Relaxed surfaces of SnP2Zn2Te (I-4m2)

Miller indices refer to the conventional cell with roughly a = 4.1 Å, c = 17.4 Å. A slab's termination, or an adsorbate's site, needn't be the most stable one. Unless it was free, the lattice is the bulk crystal's, which may come from another functional.

A (001) slab (8 P, 4 Sn, 4 Te and 8 Zn atoms), relaxed in r2SCAN+rVV10 with the first 14 atoms held:
24
Lattice="5.7669 0 0 0 5.7669 0 0 0 31.6652" pbc="T T F"
P 4.325 1.442 11.372
P 1.442 4.325 11.372
Zn 0 0 12.576
Zn 2.883 2.883 12.576
Te 1.442 1.442 14.204
Te 4.325 4.325 14.204
Zn 2.883 0 15.833
Zn 0 2.883 15.833
P 4.325 1.442 17.036
P 1.442 4.325 17.036
Sn 0 0 18.551
Sn 2.883 2.883 18.551
P 1.442 1.442 20.065
P 4.325 4.325 20.065
Zn 0 0 8.092
P 1.57 1.57 8.276
P 4.197 4.197 8.276
Sn 2.883 0 9.844
Sn 0 2.883 9.844
Zn 2.883 0 21.285
Zn 0 2.883 21.285
Te 4.576 1.191 22.975
Te 1.191 4.576 22.975
Zn 2.883 2.883 23.132

A (116) slab (10 P, 5 Sn, 5 Te and 10 Zn atoms), relaxed in r2SCAN+rVV10:
30
Lattice="5.7669 0 0 0 12.2633 0 0 0 22.7089" pbc="T T F"
Te 4.31 10.408 6.909
P 4.237 6.139 7.03
P 4.277 2.094 7.235
Zn 5.301 8.11 7.604
Zn 5.568 0.227 7.777
Sn 5.474 4.207 7.805
Zn 3.02 6.046 9.081
Te 1.581 8.257 9.18
Zn 3.087 10.429 9.238
P 1.557 12.251 9.28
Sn 2.96 2.086 9.394
P 1.569 4.206 9.475
P 4.425 10.235 11.213
Sn 0.099 0.06 11.354
Zn 0.115 4.035 11.356
Te 4.386 6.191 11.354
Zn 0.115 8.348 11.353
P 4.425 2.148 11.496
P 1.569 8.177 13.234
Sn 2.96 10.297 13.315
P 1.557 0.131 13.429
Zn 3.087 1.954 13.471
Te 1.581 4.125 13.529
Zn 3.02 6.337 13.628
Sn 5.474 8.176 14.904
Zn 5.568 12.156 14.931
Zn 5.301 4.273 15.105
P 4.277 10.289 15.474
P 4.237 6.244 15.679
Te 4.31 1.975 15.8

A (001) slab (4 P, 2 Sn, 2 Te and 4 Zn atoms), relaxed in r2SCAN+rVV10 with the first 6 atoms held:
12
Lattice="4.0778 0 0 0 4.0778 0 0 0 30.0368" pbc="T T F"
P 2.039 0 11.372
Zn 0 0 12.576
Te 0 2.039 14.204
Zn 2.039 2.039 15.833
P 2.039 0 17.036
Sn 0 0 18.551
Zn 0 0 7.277
P 0 2.039 8.24
Sn 2.039 2.039 9.85
P 0 2.039 20.055
Zn 2.039 2.039 21.29
Te 2.039 0 22.941

A (101) slab (8 P, 4 Sn, 4 Te and 8 Zn atoms), relaxed in r2SCAN+rVV10 with the first 10 atoms held:
24
Lattice="4.0778 0 0 -2.0389 8.9285 0 0 0 29.1417" pbc="T T F"
P 2.039 6.057 11.385
Zn 2.039 1.249 12.351
Te 0 2.835 12.723
Sn 2.039 7.066 13.716
P 0 8.54 14.062
Zn 0 3.954 15.08
P 2.039 5.126 15.355
Zn 2.039 0.318 16.321
Te 0 1.903 16.693
Sn 2.039 6.135 17.686
P 2.039 7.369 7.287
Zn 0 6.328 7.488
Te 0 3.837 8.524
Zn 2.039 2.387 8.979
Sn 2.039 7.959 9.674
P 2.039 0.457 10.176
Zn 0 4.883 11.059
P 0 7.623 18.063
Zn 0 2.859 19.164
P 2.039 4.127 19.272
Zn 0 8.486 20.295
Te 0 1.017 21.004
Sn 2.039 5.653 21.231
P 0 6.757 22.134

A (114) slab (20 P, 10 Sn, 10 Te and 20 Zn atoms), relaxed in r2SCAN+rVV10 with the first 22 atoms held:
60
Lattice="5.7669 0 0 0 20.8632 0 0 0 26.2938" pbc="T T F"
Zn 0 0.671 11.045
Zn 2.883 11.102 11.045
P 1.442 9.302 11.581
P 4.325 19.734 11.581
Sn 2.883 7.243 11.946
Sn 0 17.675 11.946
P 1.442 5.185 12.31
P 4.325 15.616 12.31
Zn 2.883 3.385 12.846
Zn 0 13.816 12.846
Te 1.442 1.231 13.147
Te 4.325 11.662 13.147
Zn 0 9.508 13.448
Zn 2.883 19.94 13.448
P 4.325 7.708 13.984
P 1.442 18.14 13.984
Sn 0 5.649 14.348
Sn 2.883 16.081 14.348
P 4.325 3.591 14.713
P 1.442 14.022 14.713
Zn 0 1.791 15.248
Zn 2.883 12.222 15.248
Sn 0.462 20.228 6.923
P 4.179 18.811 7.424
P 2.342 9.298 7.866
Te 1.402 4.81 7.993
Te 4.023 14.905 7.987
Zn 2.787 7.021 8.422
Zn 5.434 17.052 8.4
Zn 4.908 12.683 8.926
Zn 2.38 2.617 9.013
P 3.935 10.459 9.019
P 1.36 0.478 9.127
Sn 0.183 8.905 9.477
Sn 2.923 19.337 9.531
P 1.447 17.238 9.916
P 4.502 6.816 9.96
Zn 0.142 4.989 10.323
Zn 2.883 15.366 10.347
Te 1.25 13.163 10.552
Te 4.349 2.88 10.672
Te 4.349 20.445 15.622
Te 1.25 10.161 15.742
Zn 2.883 7.958 15.947
Zn 0.142 18.335 15.971
P 4.502 16.509 16.334
P 1.447 6.086 16.378
Sn 2.923 3.988 16.763
Sn 0.183 14.42 16.817
P 1.36 1.983 17.167
P 3.935 12.866 17.275
Zn 2.38 20.707 17.281
Zn 4.908 10.641 17.368
Zn 5.434 6.273 17.894
Zn 2.787 16.304 17.871
Te 4.023 8.42 18.307
Te 1.402 18.515 18.301
P 2.342 14.027 18.428
P 4.179 4.514 18.87
Sn 0.462 3.096 19.371
